Relaxed point defects in Ga2AlAsTe3 (P2221)

Each is one defect in a periodic cell, named by the atoms that it adds and removes. Nearby atoms may have rearranged, and its site needn't be the most stable one. Unless it was free, the lattice is the bulk crystal's, which may come from another functional.

One Te vacancy (Al8As8Ga16Te23, charge +2), loosely relaxed in r2SCAN:
55
Lattice="11.8539 0 0 5.9269 0 11.6155 5.9269 -11.7792 0" pbc="T T T"
Te 13.497 -5.892 0.001
As 7.391 -0.015 0.008
Te 10.241 -8.763 0.086
Te 16.18 -8.822 0.06
Al 11.838 -10.384 1.433
Ga 8.902 -1.357 1.442
Al 17.792 -10.417 1.462
Ga 11.846 -4.544 1.456
Ga 2.905 -1.314 1.5
Ga 5.624 -4.078 1.882
Te 13.471 -8.769 2.737
Te 16.241 -6.048 2.728
Te 7.512 -8.758 2.779
As 10.391 -11.775 2.919
Te 10.16 -5.878 2.859
As 10.384 -0.016 2.906
Te 13.458 -3.036 3.04
Te 7.616 -3.025 3.128
Ga 8.892 -10.409 4.347
Ga 14.818 -10.416 4.323
Ga 11.841 -7.232 4.265
Ga 5.975 -7.258 4.415
Al 5.934 -1.369 4.409
Al 11.876 -1.391 4.369
Te 10.268 -2.999 5.713
Te 16.224 -3.015 5.743
Te 7.582 -5.86 5.844
Te 13.511 -5.933 5.755
As 7.448 -0.007 5.802
As 13.358 -0.002 5.807
Te 10.3 -8.764 5.865
Te 16.199 -8.794 5.896
Al 11.865 -10.418 7.194
Al 17.804 -10.396 7.248
Ga 11.912 -4.532 7.19
Ga 17.778 -4.553 7.336
Ga 8.894 -1.373 7.287
Ga 14.824 -1.372 7.267
Te 13.552 -8.77 8.472
Te 19.389 -8.743 8.566
As 4.468 -0.004 8.696
As 10.389 0.001 8.71
Te 16.102 -5.889 8.757
Te 13.452 -3.038 8.834
Te 10.326 -5.722 8.897
Te 7.551 -3.022 8.877
Ga 11.561 -7.716 9.715
Ga 20.682 -10.465 10.109
Ga 14.832 -10.433 10.164
Ga 17.78 -7.245 10.157
Al 5.911 -1.406 10.178
Al 11.872 -1.378 10.151
Te 10.241 -2.965 11.543
Te 16.164 -3.028 11.522
As 13.316 -11.768 11.599

One Te vacancy (Al8As8Ga16Te23, charge -2), relaxed in r2SCAN:
55
Lattice="11.8539 0 0 5.9269 0 11.6155 5.9269 -11.7792 0" pbc="T T T"
Te 13.448 -5.903 0.001
As 7.361 -0.048 0.01
Te 10.236 -8.809 0.051
Te 16.137 -8.833 0.057
Ga 6.489 -4.652 0.783
Al 11.831 -10.401 1.434
Al 17.695 -10.379 1.427
Ga 2.912 -1.326 1.43
Ga 11.824 -4.539 1.472
Ga 8.839 -1.368 1.541
Te 4.558 -5.844 2.5
Te 7.508 -8.785 2.742
Te 13.424 -8.741 2.757
Te 10.133 -5.894 2.863
As 4.435 -0.001 2.91
As 10.373 -0.009 2.937
Te 13.44 -3.019 3.035
Te 7.53 -3.012 3.065
Ga 5.885 -7.168 4.202
Ga 8.865 -10.415 4.332
Ga 14.779 -10.415 4.341
Ga 11.791 -7.253 4.318
Al 5.944 -1.403 4.332
Al 11.828 -1.422 4.394
Te 16.164 -2.992 5.695
As 19.238 -11.771 5.805
Te 16.188 -8.739 5.818
Te 7.481 -5.907 5.83
Te 13.436 -5.888 5.762
Te 10.284 -3.055 5.787
As 7.374 -0.001 5.806
Te 10.241 -8.779 5.911
Al 17.743 -10.357 7.22
Al 11.863 -10.381 7.284
Ga 17.697 -4.543 7.283
Ga 8.853 -1.384 7.262
Ga 14.784 -1.361 7.268
Ga 11.846 -4.618 7.394
Te 13.417 -8.778 8.596
Te 19.368 -8.78 8.583
Te 16.049 -5.901 8.746
As 10.367 -0.001 8.672
As 16.288 -0.02 8.698
Te 7.489 -3.062 8.841
Te 13.446 -3 8.863
Te 10.518 -5.931 9.106
Ga 14.76 -10.429 10.073
Ga 17.748 -7.255 10.136
Ga 20.714 -10.467 10.182
Al 5.9 -1.402 10.179
Al 11.775 -1.401 10.176
Ga 12.444 -7.059 10.854
Te 10.177 -2.933 11.522
As 13.274 -11.744 11.603
Te 16.154 -2.995 11.559

One Te vacancy (Al8As8Ga16Te23, charge -1, atomic moments summing to 0.6 μB), relaxed in r2SCAN:
55
Lattice="11.8539 0 0 5.9269 0 11.6155 5.9269 -11.7792 0" pbc="T T T"
Te 13.47 -5.904 0.007
Te 10.245 -8.791 0.063
Te 16.22 -8.772 0.069
Ga 6.147 -4.889 1.062
Al 11.847 -10.392 1.433
Al 17.743 -10.391 1.428
Ga 2.959 -1.367 1.441
Ga 11.826 -4.55 1.465
Ga 8.846 -1.38 1.498
Te 13.45 -8.747 2.749
Te 7.493 -8.768 2.78
Te 16.221 -5.872 2.804
Te 10.142 -5.878 2.885
As 4.454 -0.005 2.904
As 10.376 -0.015 2.904
Te 7.494 -3.074 2.963
Te 13.449 -3.029 3.025
Ga 8.889 -10.418 4.337
Ga 14.794 -10.427 4.328
Ga 5.888 -7.232 4.34
Ga 11.826 -7.241 4.301
Al 5.952 -1.428 4.316
Al 11.849 -1.401 4.364
Te 10.249 -3.012 5.712
Te 16.189 -2.998 5.713
As 19.262 -11.776 5.806
Te 13.471 -5.897 5.771
As 7.391 -0.01 5.795
Te 10.278 -8.78 5.888
Te 16.166 -8.785 5.886
Te 7.532 -5.913 5.854
Al 17.771 -10.382 7.248
Al 11.888 -10.366 7.282
Ga 11.831 -4.559 7.273
Ga 17.736 -4.55 7.298
Ga 8.87 -1.37 7.266
Ga 14.822 -1.354 7.274
Te 19.378 -8.754 8.581
Te 13.432 -8.735 8.637
As 10.386 -11.772 8.709
Te 16.065 -5.898 8.738
As 10.375 -0.003 8.701
Te 7.512 -3.045 8.845
Te 13.431 -3.012 8.826
Te 10.345 -5.883 8.866
Ga 14.774 -10.421 10.108
Ga 17.757 -7.24 10.142
Ga 20.747 -10.403 10.172
Al 5.916 -1.399 10.175
Al 11.821 -1.395 10.176
Ga 12.165 -6.879 10.576
Te 10.258 -2.996 11.523
Te 16.163 -3.007 11.537
As 7.389 0.001 11.613
As 13.326 -0.009 11.611

One As vacancy (Al8As7Ga16Te24, charge -3), loosely relaxed in r2SCAN:
55
Lattice="11.8539 0 0 5.9269 0 11.6155 5.9269 -11.7792 0" pbc="T T T"
Te 10.204 -8.936 0.016
Te 13.456 -5.922 0.031
Te 16.28 -8.882 0.129
Al 17.898 -10.937 1.092
Ga 2.591 -0.852 1.234
Ga 5.864 -4.462 1.385
Al 11.84 -10.407 1.45
Ga 11.847 -4.485 1.49
Ga 8.886 -1.403 1.468
Te 7.467 -9.01 2.618
Te 13.469 -8.753 2.754
Te 10.182 -5.926 2.855
Te 16.16 -5.883 2.889
As 4.508 -0.061 2.901
As 10.382 -0.042 2.893
Te 7.523 -3.055 3.028
Te 13.481 -2.985 2.987
Ga 5.975 -7.306 4.244
Ga 8.951 -10.465 4.273
Ga 14.819 -10.428 4.317
Ga 11.849 -7.234 4.317
Al 11.869 -1.438 4.344
Al 5.981 -1.36 4.374
Te 10.267 -3.011 5.747
As 13.373 -11.764 5.836
Te 7.565 -5.901 5.809
Te 13.476 -5.898 5.813
Te 16.248 -2.982 5.751
As 13.376 -0.016 5.769
Te 10.256 -8.776 5.853
Te 16.238 -8.787 5.856
Al 17.832 -10.414 7.224
Al 11.854 -10.352 7.268
Ga 11.85 -4.551 7.299
Ga 14.825 -1.35 7.296
Ga 8.954 -1.324 7.326
Ga 17.838 -4.471 7.361
Te 13.456 -8.804 8.625
Te 19.377 -8.734 8.578
As 10.384 -11.744 8.732
As 16.367 -11.725 8.693
Te 16.169 -5.874 8.728
Te 10.177 -5.835 8.767
Te 13.48 -3.032 8.858
Te 7.484 -2.776 8.989
Ga 20.737 -10.382 10.146
Ga 11.834 -7.3 10.129
Ga 17.727 -7.318 10.218
Al 11.846 -1.372 10.151
Ga 14.457 -10.936 10.358
Al 6.077 -0.805 10.54
Te 16.323 -2.874 11.49
Te 13.45 -5.878 11.597
Te 10.215 -2.841 11.58
As 13.352 -0.001 11.612

One As vacancy (Al8As7Ga16Te24, charge +1), relaxed in r2SCAN:
55
Lattice="11.8539 0 0 5.9269 0 11.6155 5.9269 -11.7792 0" pbc="T T T"
As 13.344 -11.772 0.009
Te 16.206 -8.866 0.128
Te 10.23 -8.729 0.1
Al 17.784 -10.809 1.082
Al 11.871 -10.385 1.413
Ga 11.773 -4.574 1.405
Ga 5.948 -4.581 1.518
Ga 8.832 -1.416 1.518
Ga 3.217 -1.62 1.77
Te 7.439 -9.007 2.608
Te 13.44 -8.741 2.751
Te 10.14 -5.989 2.81
Te 16.13 -5.947 2.887
As 10.376 -0.049 2.868
As 10.462 -11.76 2.96
Te 7.527 -3.082 3.093
Te 13.374 -3.073 3.066
Ga 8.853 -10.43 4.305
Ga 14.834 -10.406 4.279
Ga 5.967 -7.302 4.282
Ga 11.807 -7.251 4.318
Al 5.984 -1.407 4.426
Al 11.81 -1.378 4.41
Te 13.439 -5.803 5.715
As 13.36 -11.733 5.8
Te 7.575 -5.886 5.806
Te 10.231 -2.998 5.776
Te 16.213 -2.986 5.762
As 13.375 -0.032 5.802
Te 10.22 -8.78 5.863
Te 16.208 -8.789 5.858
Al 11.8 -10.413 7.226
Al 17.846 -10.374 7.178
Ga 11.835 -4.536 7.303
Ga 17.819 -4.484 7.339
Ga 14.815 -1.376 7.33
Ga 8.815 -1.35 7.299
Te 13.357 -8.722 8.567
Te 19.351 -8.712 8.566
As 10.479 -0.048 8.624
Te 10.184 -5.89 8.73
Te 16.108 -5.869 8.675
As 22.216 -11.753 8.755
Te 13.454 -3.043 8.88
Te 7.446 -2.79 9.02
Ga 15.201 -10.076 9.746
Ga 20.695 -10.368 10.115
Ga 17.773 -7.174 10.127
Ga 11.783 -7.229 10.244
Al 11.888 -1.384 10.213
Al 5.911 -1.007 10.537
Te 10.265 -3.027 11.528
Te 16.193 -2.939 11.516
Te 19.421 -5.853 11.592
Te 13.497 -5.845 11.589

One As vacancy (Al8As7Ga16Te24, charge -1), loosely relaxed in r2SCAN:
55
Lattice="11.8539 0 0 5.9269 0 11.6155 5.9269 -11.7792 0" pbc="T T T"
Te 7.486 -5.774 0.022
Te 4.117 -2.712 0.027
Te 4.714 -9.165 0.139
Al 11.774 -10.422 1.433
Ga 11.885 -4.484 1.437
Ga 5.773 -4.418 1.422
Al 6.372 -10.939 1.49
Ga 8.917 -1.35 1.452
Ga 2.513 -0.997 1.617
Te 13.447 -8.784 2.705
Te 7.534 -8.854 2.76
Te 10.176 -5.915 2.75
Te 16.088 -5.926 2.844
Te 7.516 -3.029 2.988
As 10.435 -0.078 2.953
As 4.432 -0.003 2.967
Te 13.491 -3.08 3.109
Ga 14.843 -10.411 4.304
Ga 5.919 -7.247 4.283
Ga 11.844 -7.193 4.251
Ga 8.931 -10.385 4.394
Al 11.872 -1.479 4.439
Al 5.948 -1.38 4.364
Te 10.28 -3.107 5.738
Te 16.223 -3.008 5.737
As 13.367 -11.768 5.783
Te 7.545 -5.898 5.798
Te 13.458 -5.882 5.801
As 13.361 -0.007 5.828
Te 16.211 -8.765 5.867
Te 10.274 -8.676 5.873
Al 17.795 -10.389 7.247
Al 11.862 -10.308 7.173
Ga 8.936 -1.399 7.213
Ga 17.785 -4.534 7.318
Ga 14.838 -1.371 7.302
Ga 11.849 -4.592 7.368
Te 13.464 -8.694 8.502
As 16.287 -11.775 8.641
Te 19.373 -8.751 8.623
As 10.429 -11.712 8.66
Te 16.101 -5.856 8.747
Te 7.551 -2.939 8.844
Te 10.173 -5.844 8.868
Te 13.453 -2.999 8.912
Ga 14.362 -10.78 9.989
Al 6.363 -0.857 10.125
Ga 20.77 -10.433 10.156
Ga 17.638 -7.354 10.192
Ga 11.874 -7.299 10.184
Al 11.777 -1.351 10.177
Te 16.56 -2.636 11.472
Te 15.975 -9.048 11.581
Te 19.351 -6.004 11.605
As 13.325 0.001 11.614

One As vacancy (Al8As7Ga16Te24, charge -2, atomic moments summing to 0.5 μB), relaxed in r2SCAN:
55
Lattice="11.8539 0 0 5.9269 0 11.6155 5.9269 -11.7792 0" pbc="T T T"
Te 13.44 -5.977 0.015
Te 4.191 -2.774 0
Te 16.415 -9.007 0.143
Al 6.25 -11.004 1.203
Al 11.804 -10.419 1.436
Ga 5.813 -4.433 1.408
Ga 11.862 -4.495 1.463
Ga 8.905 -1.385 1.459
Ga 2.544 -0.978 1.489
Te 7.486 -8.952 2.669
Te 13.458 -8.774 2.725
Te 10.181 -5.94 2.797
Te 16.122 -5.899 2.871
As 10.435 -0.067 2.894
As 4.467 -0.03 2.939
Te 7.519 -3.047 3.014
Te 13.488 -3.062 3.078
Ga 8.93 -10.419 4.327
Ga 14.848 -10.432 4.291
Ga 5.95 -7.283 4.257
Ga 11.846 -7.224 4.286
Al 11.87 -1.46 4.394
Al 5.964 -1.374 4.373
Te 10.266 -3.059 5.745
Te 16.23 -2.994 5.748
As 13.375 -11.763 5.802
Te 7.555 -5.901 5.805
Te 13.464 -5.889 5.805
As 13.374 -0.014 5.803
Te 16.217 -8.778 5.856
Te 10.263 -8.733 5.866
Al 17.813 -10.398 7.228
Al 11.862 -10.333 7.224
Ga 11.848 -4.567 7.333
Ga 17.816 -4.493 7.347
Ga 8.936 -1.364 7.274
Ga 14.845 -1.351 7.316
Te 13.46 -8.714 8.539
Te 19.37 -8.741 8.597
As 10.43 -11.727 8.723
As 16.326 -11.75 8.661
Te 16.131 -5.858 8.74
Te 10.168 -5.821 8.821
Te 13.464 -3.011 8.89
Te 7.508 -2.837 8.93
Ga 14.407 -10.799 10.111
Ga 20.757 -10.4 10.151
Ga 11.834 -7.293 10.157
Ga 17.678 -7.336 10.2
Al 11.808 -1.356 10.17
Al 6.256 -0.772 10.419
Te 16.436 -2.772 11.478
Te 16.047 -8.99 11.602
Te 13.42 -5.813 11.609
As 13.341 0 11.612

One Ga vacancy (Al8As8Ga15Te24, charge -3), relaxed in r2SCAN:
55
Lattice="11.8539 0 0 5.9269 0 11.6155 5.9269 -11.7792 0" pbc="T T T"
As 7.396 -11.766 0.009
Te 7.513 -5.872 0.039
Te 13.507 -5.943 0.019
Te 10.268 -2.838 0.041
Te 16.204 -8.869 0.07
Te 10.285 -8.787 0.074
As 7.489 -0.183 0.113
Al 11.906 -10.485 1.349
Ga 11.824 -4.456 1.334
Ga 2.948 -1.347 1.471
Al 17.745 -10.462 1.55
Ga 5.93 -4.456 1.574
Te 13.45 -8.837 2.776
Te 7.531 -8.73 2.764
As 10.309 -0.148 2.807
As 10.38 -11.764 2.902
Te 16.099 -5.919 2.892
Te 10.245 -5.833 2.883
Te 7.501 -2.837 2.857
Te 13.444 -3.001 3.028
Ga 14.932 -10.497 4.285
Ga 8.863 -10.419 4.321
Ga 5.919 -7.226 4.338
Ga 11.877 -7.244 4.278
Al 5.954 -1.431 4.31
Al 11.846 -1.286 4.304
Te 10.285 -2.953 5.694
Te 16.188 -2.969 5.743
As 13.33 -11.764 5.77
As 19.276 -11.778 5.829
Te 7.563 -5.881 5.802
Te 13.473 -5.892 5.814
Te 10.297 -8.794 5.855
Te 16.198 -8.774 5.894
Ga 8.859 -1.346 7.237
Al 11.852 -10.42 7.253
Al 17.781 -10.383 7.254
Ga 11.84 -4.499 7.266
Ga 17.778 -4.527 7.265
Ga 14.821 -1.348 7.312
Te 13.432 -8.77 8.601
Te 19.387 -8.761 8.572
As 22.236 -11.771 8.75
Te 10.208 -5.879 8.715
Te 16.133 -5.89 8.701
As 10.365 -0.005 8.696
Te 7.533 -3.006 8.816
Te 13.424 -2.997 8.859
Ga 17.791 -7.239 10.137
Ga 20.599 -10.515 10.213
Ga 14.808 -10.43 10.165
Ga 11.819 -7.25 10.2
Al 17.757 -1.439 10.219
Al 11.865 -1.303 10.233
Te 10.25 -2.976 11.53

One Al vacancy (Al7As8Ga16Te24, charge -3), relaxed in r2SCAN:
55
Lattice="11.8539 0 0 5.9269 0 11.6155 5.9269 -11.7792 0" pbc="T T T"
Te 13.508 -5.93 0.043
As 7.333 -11.622 0.057
Te 16.311 -8.936 0.127
Te 10.267 -8.834 0.056
Al 11.859 -10.412 1.446
Ga 2.889 -1.278 1.359
Ga 5.917 -4.563 1.466
Ga 11.865 -4.511 1.464
Ga 8.934 -1.292 1.551
As 16.364 -11.621 2.815
Te 7.472 -8.792 2.76
Te 13.459 -8.785 2.78
As 10.351 -11.769 2.898
Te 10.201 -5.909 2.851
Te 16.165 -5.885 2.962
Te 7.512 -3.015 3.026
Te 13.44 -2.957 3.011
Ga 14.837 -10.503 4.327
Ga 8.831 -10.332 4.288
Ga 6.023 -7.314 4.315
Ga 11.842 -7.263 4.315
Al 5.906 -1.381 4.341
Al 11.786 -1.29 4.282
Te 10.298 -2.983 5.702
Te 16.188 -2.991 5.733
As 19.261 -11.759 5.776
Te 7.556 -5.879 5.838
Te 13.471 -5.878 5.78
As 7.39 -0.022 5.816
Te 10.302 -8.807 5.896
Te 16.189 -8.798 5.885
Al 17.778 -10.402 7.229
Al 11.863 -10.408 7.278
Ga 11.836 -4.551 7.273
Ga 17.781 -4.537 7.292
Ga 8.879 -1.394 7.263
Ga 14.787 -1.336 7.262
Te 13.462 -8.777 8.576
Te 19.364 -8.78 8.576
Te 10.209 -5.901 8.715
As 10.402 -0.034 8.685
As 16.289 -0.001 8.716
Te 16.14 -5.878 8.753
Te 13.464 -3.033 8.837
Te 7.513 -3.012 8.866
Ga 14.773 -10.518 10.141
Ga 20.776 -10.356 10.198
Ga 11.747 -7.354 10.208
Ga 17.791 -7.271 10.176
Al 11.873 -1.395 10.18
Al 5.988 -1.3 10.226
Te 10.28 -2.99 11.539
Te 16.211 -2.944 11.545
Te 13.44 -5.909 11.582
As 13.349 -0.003 11.612

One interstitial Te atom (Al8As8Ga16Te25, charge -2), loosely relaxed in r2SCAN:
57
Lattice="11.8539 0 0 5.9269 0 11.6155 5.9269 -11.7792 0" pbc="T T T"
As 1.595 -0.05 0.032
As 7.274 -0.06 0.009
Te 10.295 -8.792 0.087
Te 4.544 -8.66 0.142
Ga 8.907 -1.341 1.339
Al 6.053 -10.365 1.411
Ga 6.048 -4.515 1.407
Ga 11.862 -4.521 1.401
Al 11.819 -10.436 1.476
Ga 3.03 -1.371 1.525
Te 13.454 -8.79 2.718
As 16.326 -11.761 2.777
Te 7.668 -8.804 2.787
Te 16.267 -6.012 2.753
Te 10.246 -5.877 2.889
Te 7.638 -3.003 2.953
Te 13.441 -3.035 3.03
As 4.511 -0.067 3.002
Ga 14.847 -10.449 4.274
Ga 6.063 -7.287 4.302
Ga 11.852 -7.313 4.328
Al 11.778 -1.398 4.26
Ga 8.917 -10.478 4.413
Al 6.016 -1.496 4.41
Te 4.528 -3.46 5.294
As 19.026 -11.696 5.685
Te 10.242 -3.001 5.677
As 13.383 -11.731 5.792
Te 16.128 -8.684 5.762
Te 7.749 -6.061 5.802
Te 13.456 -5.947 5.814
Te 10.301 -8.851 5.95
Ga 6.108 -4.58 7.133
Al 17.655 -10.28 7.185
Ga 11.762 -4.603 7.226
Ga 8.899 -1.345 7.244
Al 11.837 -10.442 7.444
Te 4.703 -1.147 7.474
Ga 13.983 -0.823 7.764
Te 13.64 -8.709 8.536
Te 19.272 -8.721 8.547
Te 16.206 -5.818 8.592
As 10.396 0.001 8.689
Te 10.252 -5.984 8.775
Te 13.319 -3.13 8.811
Te 7.645 -3.037 8.835
Ga 20.167 -10.981 9.573
As 10.742 -10.734 9.744
Ga 17.736 -7.216 10.116
Al 5.927 -1.209 10.063
Ga 14.84 -10.424 10.151
Ga 12.058 -7.222 10.169
Al 11.782 -1.474 10.173
Te 16.266 -2.925 11.419
Te 19.414 -5.881 11.557
Te 13.669 -5.776 11.558
Te 10.221 -3.074 11.57

One interstitial As atom (Al8As9Ga16Te24, charge +1), loosely relaxed in r2SCAN:
57
Lattice="11.8539 0 0 5.9269 0 11.6155 5.9269 -11.7792 0" pbc="T T T"
As 7.409 -11.677 0.026
Te 13.437 -5.918 0.003
As 7.448 -0.119 -0.001
Te 10.433 -9.024 0.09
Te 16.088 -8.811 0.11
Te 9.145 -5.968 0.1
Al 11.959 -10.567 1.49
Al 17.744 -10.347 1.469
Ga 5.821 -4.465 1.481
Ga 11.902 -4.446 1.479
Ga 8.914 -1.392 1.496
Ga 2.908 -1.286 1.49
Te 13.457 -8.81 2.772
Te 7.486 -8.694 2.78
As 16.295 -11.771 2.927
Te 16.091 -5.925 2.853
Te 10.207 -5.761 3.014
Te 7.513 -3.068 3.031
As 4.455 -0.026 2.952
Te 13.495 -2.997 3.074
Ga 8.881 -10.381 4.315
Ga 11.859 -7.333 4.331
Ga 14.789 -10.443 4.38
Ga 17.701 -7.231 4.375
Al 5.917 -1.432 4.394
Al 11.851 -1.379 4.368
Te 13.468 -5.879 5.744
Te 10.246 -2.995 5.698
As 19.26 -11.749 5.772
Te 16.174 -3.025 5.761
As 7.379 -0.019 5.822
Te 10.243 -8.766 5.89
Te 16.146 -8.794 5.923
Te 7.426 -5.948 5.96
Al 11.847 -10.377 7.248
Al 17.768 -10.407 7.23
Ga 11.808 -4.566 7.237
Ga 8.865 -1.386 7.266
Ga 14.783 -1.338 7.25
Ga 17.709 -4.47 7.399
Te 13.412 -8.757 8.635
Te 19.41 -8.817 8.558
Te 10.079 -5.895 8.595
As 10.379 -11.768 8.678
As 10.375 -0.029 8.691
Te 16.035 -6.023 8.762
Te 13.449 -3.03 8.791
Te 7.526 -3.01 8.903
Ga 14.826 -10.45 10.133
Ga 11.649 -7.333 10.106
Ga 20.72 -10.487 10.155
Ga 17.82 -7.389 10.156
Al 11.834 -1.427 10.167
Al 6.001 -1.248 10.157
As 12.733 -5.371 11.056
Te 16.348 -2.834 11.541
Te 10.167 -2.921 11.555

One interstitial As atom (Al8As9Ga16Te24, charge +3), loosely relaxed in r2SCAN:
57
Lattice="11.8539 0 0 5.9269 0 11.6155 5.9269 -11.7792 0" pbc="T T T"
As 7.409 -0.019 0.005
Te 10.278 -8.761 0.062
Te 16.194 -8.793 0.094
Te 7.525 -5.927 0.09
Al 11.845 -10.416 1.411
Al 17.778 -10.406 1.44
Ga 2.949 -1.317 1.439
Ga 5.913 -4.47 1.491
Ga 11.876 -4.539 1.481
Ga 8.872 -1.388 1.472
Te 7.66 -8.812 2.666
Te 13.474 -8.763 2.695
Te 16.108 -5.989 2.878
As 4.465 -0.012 2.899
As 10.367 -0.011 2.919
Te 10.218 -5.826 2.989
Te 13.481 -2.967 3.01
Te 7.55 -3.066 3.08
Ga 6.12 -7.282 4.143
Ga 11.747 -7.482 4.206
Ga 8.89 -10.46 4.349
Ga 14.701 -10.477 4.289
Al 5.935 -1.41 4.327
Al 11.845 -1.395 4.374
Te 13.227 -5.665 5.521
Te 16.334 -8.835 5.715
As 19.237 -11.778 5.818
Te 10.264 -2.992 5.763
Te 16.217 -3.007 5.809
As 7.366 -0.019 5.827
Te 10.246 -8.807 5.91
Te 7.546 -5.944 5.856
As 15.775 -6.075 5.974
Al 11.845 -10.403 7.285
Al 17.818 -10.405 7.341
Ga 14.74 -1.353 7.329
Ga 8.901 -1.322 7.284
Ga 6.098 -4.381 7.356
Ga 11.795 -4.427 7.435
Te 13.457 -8.724 8.543
Te 19.441 -8.76 8.565
As 16.303 -11.756 8.743
Te 10.202 -5.947 8.694
As 16.3 -0.025 8.725
Te 16.188 -5.754 8.765
Te 7.645 -2.981 8.939
Te 13.48 -3.046 8.938
Ga 14.789 -10.377 10.136
Ga 17.84 -7.337 10.145
Ga 20.748 -10.443 10.18
Ga 11.851 -7.255 10.177
Al 5.934 -1.386 10.199
Al 11.842 -1.386 10.203
As 13.334 -11.749 11.596
Te 19.414 -5.864 11.567
Te 10.254 -2.994 11.552
Te 16.212 -3.018 11.552

One interstitial As atom (Al8As9Ga16Te24, charge -1), loosely relaxed in r2SCAN:
57
Lattice="11.8539 0 0 5.9269 0 11.6155 5.9269 -11.7792 0" pbc="T T T"
As 7.419 -11.741 0.019
As 13.323 -11.715 0.033
Te 10.308 -8.76 0.096
Te 16.22 -8.632 0.208
Ga 11.75 -4.494 1.402
Ga 6.107 -4.44 1.427
Ga 8.921 -1.297 1.44
Al 11.835 -10.408 1.515
Al 5.966 -10.336 1.464
Ga 2.929 -1.338 1.518
Te 4.44 -6.057 2.678
Te 7.627 -8.774 2.792
Te 13.415 -8.74 2.815
As 16.321 -11.696 2.899
Te 10.166 -5.853 2.909
Te 7.651 -2.962 3.024
Te 13.314 -2.991 2.993
As 4.457 -0.064 2.98
Ga 8.91 -10.455 4.39
Ga 14.835 -10.369 4.388
Ga 6.088 -7.245 4.364
Ga 11.787 -7.232 4.358
Al 5.834 -1.58 4.443
Al 11.807 -1.328 4.366
Te 4.391 -3.87 4.738
Te 10.251 -2.931 5.75
As 19.198 -11.732 5.82
Te 13.42 -5.913 5.843
As 7.433 0 5.754
Te 10.262 -8.806 5.932
Te 16.243 -8.691 5.876
Te 7.662 -5.898 5.896
As 4.952 -2.067 6.737
Al 11.867 -10.451 7.249
Ga 5.888 -4.434 7.156
Al 17.784 -10.312 7.284
Ga 11.81 -4.49 7.274
Ga 8.868 -1.294 7.324
Ga 14.67 -1.258 7.38
Te 13.442 -8.763 8.581
Te 19.397 -8.709 8.623
As 16.321 -11.708 8.731
Te 16.145 -5.796 8.672
As 22.208 -11.671 8.818
Te 10.205 -5.858 8.752
Te 13.391 -2.997 8.882
Te 7.69 -2.986 8.966
Ga 17.773 -7.178 10.118
Al 5.983 -1.343 10.138
Ga 14.813 -10.374 10.174
Ga 11.887 -7.202 10.158
Al 11.844 -1.319 10.202
Ga 20.785 -10.293 10.277
Te 16.172 -2.921 11.45
Te 13.591 -5.86 11.556
Te 19.386 -5.82 11.612
Te 10.311 -2.951 11.606

One interstitial As atom (Al8As9Ga16Te24, charge -3), loosely relaxed in r2SCAN:
57
Lattice="11.8539 0 0 5.9269 0 11.6155 5.9269 -11.7792 0" pbc="T T T"
Te 10.284 -8.719 0.044
Te 7.552 -5.855 0.044
Te 13.534 -5.841 0.037
As 13.371 -11.732 0.117
Te 16.189 -8.726 0.162
Ga 9.003 -1.391 1.442
Ga 2.869 -1.299 1.373
Al 11.849 -10.283 1.466
Al 17.801 -10.342 1.466
Ga 5.922 -4.499 1.48
Ga 11.874 -4.49 1.472
As 10.28 -11.708 2.749
Te 7.583 -8.722 2.775
Te 13.439 -8.644 2.771
As 16.333 -11.734 2.881
Te 10.23 -5.84 2.922
Te 7.596 -3.063 2.947
Te 16.225 -5.823 3.025
Te 13.459 -2.939 3.037
Ga 14.102 -11.011 3.83
Al 6.353 -0.905 3.766
Ga 8.891 -10.41 4.344
Ga 11.875 -7.2 4.38
Al 11.862 -1.282 4.384
Ga 6.085 -7.163 4.461
Te 10.289 -2.904 5.735
Te 16.389 -8.7 5.831
Te 16.1 -3.053 5.843
As 19.284 -11.735 5.864
Te 10.328 -8.818 5.886
Te 13.499 -5.811 5.856
Te 7.676 -5.701 5.874
As 6.237 -1.108 6.131
As 14.266 -10.807 6.249
Al 11.907 -10.591 7.099
Ga 8.791 -1.239 7.202
Al 17.795 -10.291 7.289
Ga 11.835 -4.467 7.309
Ga 14.79 -1.356 7.348
Ga 17.776 -4.5 7.359
Te 13.339 -8.735 8.624
Te 19.45 -8.721 8.642
Te 10.22 -5.864 8.745
As 16.394 -11.767 8.766
As 22.192 -11.704 8.76
Te 16.16 -5.891 8.776
Te 7.586 -2.983 8.93
Te 13.404 -2.968 8.929
Ga 14.851 -10.351 10.081
Al 5.939 -1.323 10.125
Ga 20.736 -10.39 10.24
Ga 11.876 -7.227 10.198
Ga 17.837 -7.212 10.173
Al 11.891 -1.275 10.276
Te 16.259 -3.006 11.453
Te 10.278 -2.942 11.546
As 13.312 -11.683 11.552
